Relaxed structures from a DFT study of the aqueous cleavage of the Ga-As bond of Ga(OH)2(H2O)-AsH2 (a cluster model of GaAs) by HF; 3 further explicit waters

They can include metastable forms and fragments. Learned potentials proposed many of the starting structures.

The reactants' complex (1 As, 1 F, 1 Ga, 13 H and 6 O atoms, singlet), relaxed in B3LYP-D4 in a continuum of water:
22
pbc="F F F"
O 1.392 -0.541 0.737
Ga 0.054 -1.146 -0.557
O 0.759 -0.591 -2.183
O -1.27 0.288 -0.28
As -0.717 -3.376 -0.043
F 0.52 -0.284 2.925
O -0.124 2.63 -0.545
O 2.065 1.724 -1.86
O -1.96 0.106 2.247
H 1.82 0.289 0.467
H 1.213 -1.31 -2.648
H -1.619 0.246 0.667
H -0.877 1.213 -0.401
H -1.511 -2.865 1.157
H -1.908 -3.236 -0.987
H 1.006 -0.406 1.772
H 0.716 2.395 -1.022
H 1.676 0.819 -2.011
H 2.841 1.58 -1.297
H -0.586 3.253 -1.126
H -1.04 -0.07 2.592
H -2.451 -0.717 2.395

The products' complex (1 As, 1 F, 1 Ga, 13 H and 6 O atoms, singlet), relaxed in B3LYP-D4 in a continuum of water:
22
pbc="F F F"
O -1.02 -0.664 -0.804
Ga -1.286 1.151 -0.176
O -0.224 1.293 1.316
O -0.833 2.308 -1.527
As -1.137 -2.337 2.091
F -3.06 1.162 0.218
O 1.952 -0.327 1.244
O 1.565 1.596 -2.589
O 1.437 -0.862 -1.398
H -1.175 -1.312 -0.074
H -0.007 2.213 1.531
H -1.534 2.397 -2.191
H 0.674 1.898 -2.27
H -1.467 -1.448 3.28
H -1.818 -3.568 2.67
H 1.164 0.275 1.321
H 1.706 -1.116 1.751
H 0.243 -2.712 2.612
H 1.493 1.568 -3.555
H 1.585 -0.003 -1.873
H 1.77 -0.708 -0.478
H -0.029 -0.804 -1.099

An intermediate (1 As, 1 F, 1 Ga, 13 H and 6 O atoms, singlet), relaxed in B3LYP-D4 in a continuum of water:
22
pbc="F F F"
O -2.087 -0.786 -1.42
Ga 0.879 1.157 -0.205
O 0.587 -0.35 -1.298
O -0.052 0.599 1.431
As 0.084 3.314 -0.962
F 2.604 0.964 0.419
O 0.674 -1.765 2.29
O 1.193 -2.716 -0.184
O -2.622 0.463 0.924
H -1.104 -0.632 -1.442
H 0.944 -0.224 -2.191
H -1.054 0.569 1.305
H 0.234 -0.3 1.795
H 1.095 4.073 -0.107
H 1.011 3.291 -2.175
H -2.43 -0.349 -2.213
H 1.484 -1.731 2.822
H 0.937 -2.195 1.432
H 2.125 -2.918 -0.356
H 1.02 -1.854 -0.654
H -2.989 1.346 0.761
H -2.535 0.043 0.028

An intermediate (1 As, 1 F, 1 Ga, 13 H and 6 O atoms, singlet), relaxed in B3LYP-D4 in a continuum of water:
22
pbc="F F F"
O -0.02 1.024 1.272
Ga -1.277 0.224 0.151
O -0.855 -0.977 -1.206
O -1.201 1.746 -1.256
As -1.439 -1.747 2.025
F -3.048 0.615 0.454
O 2.265 -0.42 1.231
O 1.272 1.957 -2.118
O 1.836 -0.618 -1.524
H 0.235 1.898 0.938
H -1.006 -1.893 -0.931
H -0.272 1.887 -1.626
H -1.494 2.608 -0.917
H -1.904 -1.393 3.417
H -2.333 -2.94 1.789
H 1.42 0.102 1.308
H 2.075 -1.262 1.671
H -0.177 -2.488 2.395
H 1.361 2.09 -3.074
H 1.577 1.023 -1.95
H 2.113 -0.6 -0.579
H 0.87 -0.836 -1.47

A reactant or product on its own (1 F, 1 Ga, 4 H and 3 O atoms, singlet), relaxed in B3LYP-D4 in a continuum of water:
9
pbc="F F F"
O 0.782 1.836 -0.453
Ga 0.483 0.171 0.214
O 1.366 -1.256 -0.493
O -1.451 -0.187 -0.179
F 0.465 0.25 2.028
H 1.002 1.812 -1.397
H 1.231 -2.059 0.033
H -1.795 -1.052 0.11
H -2.084 0.484 0.137
